Relaxed structures: Hg0.5625Zn0.3125Mg0.125Se/CdS on InP(001)

Each layer is strained to the substrate's lattice, and an alloy is one quasirandom cell.

A superlattice of the two layers (Cd24Hg14Mg4S24Se24Zn6), relaxed in r2SCAN:
96
Lattice="8.3226 0 0 0 8.3226 0 0 0 35.7415" pbc="T T T"
Mg 4.19 4.197 0.739
Hg 4.203 0.001 0.813
Hg 8.256 8.301 0.83
Hg 8.232 4.179 0.871
Se 2.153 4.185 2.25
Se 6.1 4.226 2.44
Se 2.075 8.288 2.373
Se 6.228 8.235 2.547
Hg 2.157 2.118 3.891
Mg 6.218 2.105 3.857
Zn 6.212 6.193 3.908
Hg 2.149 6.188 3.993
Se 8.268 2.209 5.339
Se 8.19 6.101 5.356
Se 4.256 2.071 5.484
Se 4.324 6.234 5.502
Zn 4.199 0.008 6.825
Hg 8.262 0.001 6.802
Zn 4.204 4.135 6.821
Zn 8.284 4.136 6.815
Se 2.083 4.158 8.065
Se 6.246 4.022 8.214
Se 2.194 8.318 8.196
Se 6.106 0.116 8.35
Hg 6.217 6.184 9.723
Hg 2.108 2.118 9.796
Zn 6.212 2.109 9.76
Hg 2.127 6.189 9.764
Se 8.185 2.095 11.205
Se 4.309 2.199 11.298
Se 8.319 6.236 11.316
Se 4.181 6.177 11.422
Hg 8.238 0.035 12.886
Hg 4.237 0.062 12.866
Hg 8.216 4.14 12.926
Mg 4.218 4.159 12.941
Se 2.079 0.033 14.402
Se 2.117 4.128 14.362
Se 6.16 4.207 14.601
Se 6.241 8.268 14.634
Mg 6.261 2.087 16.03
Hg 2.101 6.231 15.983
Zn 6.255 6.227 16.002
Hg 2.109 2.094 16.056
Se 4.291 6.239 17.481
Se 8.219 6.232 17.465
Se 4.254 2.083 17.584
Se 8.269 2.088 17.571
Cd 4.189 4.192 19.143
Cd 8.305 4.192 19.133
Cd 4.185 8.291 19.138
Cd 8.301 8.29 19.11
S 2.077 8.303 20.549
S 2.084 4.182 20.557
S 6.25 4.174 20.622
S 6.25 8.311 20.612
Cd 2.081 2.078 21.996
Cd 6.246 2.078 22.049
Cd 2.081 6.245 22.043
Cd 6.246 6.246 22.078
S 0.017 2.083 23.481
S 4.148 2.083 23.477
S 0.013 6.244 23.508
S 4.153 6.245 23.504
Cd 0.004 0.011 24.948
Cd 4.158 0.011 24.946
Cd 0.003 4.155 24.948
Cd 4.158 4.156 24.945
S 2.081 0.005 26.399
S 6.242 0.006 26.395
S 2.081 4.163 26.401
S 6.242 4.162 26.397
Cd 2.077 2.083 27.85
Cd 2.076 6.246 27.847
Cd 6.242 2.083 27.855
Cd 6.242 6.246 27.852
S 0.001 2.078 29.305
S 4.156 2.082 29.297
S 4.156 6.247 29.299
S 0.002 6.252 29.307
Cd 4.141 0.005 30.75
Cd 0.011 4.163 30.749
Cd 4.144 4.162 30.746
Cd 0.009 0.006 30.77
S 2.084 0.012 32.237
S 6.228 0.009 32.19
S 2.079 4.154 32.219
S 6.237 4.157 32.174
Cd 6.231 2.085 33.635
Cd 6.227 6.241 33.615
Cd 2.085 2.087 33.706
Cd 2.084 6.24 33.672
S 8.29 2.08 35.111
S 4.189 2.152 35.147
S 4.179 6.194 35.104
S 8.293 6.235 35.068
